Relaxed structures: Im-3m Ta(110) on Fm-3m ZrN(100)

7 cells of Ta(110) on 5 of ZrN(100), with [1-10] along [001]; the film is strained by −0.7% and −1.7% in the plane and +1.3% along its normal. The learned potential PET-MAD placed the film on the substrate, for up to three pairs of terminations. DFT then relaxed up to 6 Å on each side of the interface, with the rest of the substrate held and the rest of the film rigid, and the same atoms of each slab alone.

The interface (N30Ta35Zr30), relaxed in r2SCAN+rVV10:
95
Lattice="3.2387 3.2387 0 -9.716 6.4773 0 0 0 38.4" pbc="T T F"
N -3.234 3.24 7.472
N 0.004 3.24 7.472
N -9.712 6.478 7.472
N -6.473 6.478 7.472
N -3.234 6.478 7.472
Zr -1.618 1.62 7.675
Zr 1.621 1.62 7.675
Zr -4.856 4.858 7.675
Zr -1.618 4.858 7.675
Zr -4.856 8.097 7.675
N -1.617 1.619 9.827
N -4.856 4.857 9.827
N -1.617 4.857 9.827
N -8.095 8.096 9.827
N -4.856 8.096 9.827
Zr -3.239 3.237 9.859
Zr 0 3.238 9.859
Zr 3.238 3.237 9.859
Zr -6.478 6.476 9.859
Zr -3.239 6.476 9.859
N 0 0 12.136
Zr -1.619 1.619 12.136
Zr 1.619 1.619 12.136
N -3.239 3.239 12.136
N 0 3.239 12.136
Zr -4.858 4.858 12.136
Zr -1.619 4.858 12.136
N -6.477 6.477 12.136
N -3.239 6.477 12.136
Zr -4.858 8.097 12.136
Zr 0 0 14.426
N -1.619 1.619 14.426
N 1.619 1.619 14.426
Zr -3.239 3.239 14.426
Zr 0 3.239 14.426
N -4.858 4.858 14.426
N -1.619 4.858 14.426
Zr -6.477 6.477 14.426
Zr -3.239 6.477 14.426
N -4.858 8.097 14.426
Zr -1.626 1.625 16.704
N -3.247 3.247 16.745
N -0.006 3.245 16.703
Zr -4.858 4.858 16.745
N -6.469 6.468 16.745
Zr -8.09 8.09 16.704
N -6.471 9.709 16.703
Zr -1.639 4.878 16.755
N -3.238 6.477 16.819
Zr -4.838 8.077 16.755
N -1.608 1.607 18.93
N 1.609 1.631 18.93
N -4.858 4.858 18.934
Zr -0.032 0.033 18.966
Zr -3.21 3.209 19.045
Zr 0.033 3.206 18.966
N -1.575 4.814 19.034
Zr -6.505 6.507 19.045
N -4.901 8.141 19.034
Zr -3.238 6.477 19.352
Ta -1.48 1.484 21.169
Ta 1.481 1.754 21.169
Ta -1.178 4.412 21.248
Ta -5.297 8.542 21.248
Ta -3.818 3.818 21.82
Ta -5.896 5.897 21.82
Ta -3.238 6.477 22.177
Ta -0.259 0.263 23.709
Ta 0.261 2.975 23.709
Ta -2.469 2.463 23.849
Ta -7.245 7.253 23.849
Ta -4.857 4.858 24.128
Ta -1.964 5.198 24.052
Ta -4.511 7.756 24.052
Ta -1.386 1.388 26.291
Ta 1.39 1.851 26.291
Ta -3.7 3.701 26.291
Ta -0.924 4.164 26.291
Ta -6.013 6.015 26.291
Ta -3.237 6.478 26.291
Ta -5.55 8.791 26.291
Ta -0.227 0.235 28.677
Ta -2.54 2.548 28.677
Ta 0.236 3.011 28.677
Ta -4.854 4.861 28.677
Ta -2.078 5.324 28.677
Ta -7.167 7.175 28.677
Ta -4.391 7.637 28.677
Ta -1.382 1.394 30.914
Ta 1.394 1.856 30.914
Ta -3.695 3.707 30.914
Ta -0.919 4.17 30.914
Ta -6.008 6.02 30.914
Ta -3.232 6.483 30.914
Ta -5.546 8.796 30.914

The strained slab of Im-3m Ta(110) alone (Ta35), relaxed in r2SCAN+rVV10:
35
Lattice="3.2387 3.2387 0 -9.716 6.4773 0 0 0 22.4" pbc="T T F"
Ta -1.386 1.383 6.604
Ta 1.39 1.845 6.603
Ta -3.7 3.696 6.603
Ta -0.924 4.158 6.603
Ta -6.013 6.009 6.603
Ta -3.237 6.471 6.603
Ta -5.55 8.785 6.603
Ta -0.229 0.226 8.87
Ta -2.543 2.539 8.87
Ta 0.233 3.002 8.87
Ta -4.856 4.852 8.87
Ta -2.08 5.315 8.87
Ta -7.17 7.166 8.87
Ta -4.394 7.628 8.87
Ta -1.386 1.383 11.201
Ta 1.39 1.846 11.201
Ta -3.699 3.696 11.201
Ta -0.923 4.159 11.201
Ta -6.013 6.01 11.201
Ta -3.237 6.472 11.201
Ta -5.55 8.786 11.201
Ta -0.227 0.229 13.587
Ta -2.54 2.543 13.587
Ta 0.236 3.005 13.587
Ta -4.853 4.856 13.587
Ta -2.077 5.319 13.587
Ta -7.167 7.169 13.587
Ta -4.391 7.632 13.587
Ta -1.381 1.388 15.824
Ta 1.394 1.851 15.824
Ta -3.695 3.702 15.824
Ta -0.919 4.164 15.824
Ta -6.008 6.015 15.824
Ta -3.232 6.478 15.824
Ta -5.545 8.791 15.824
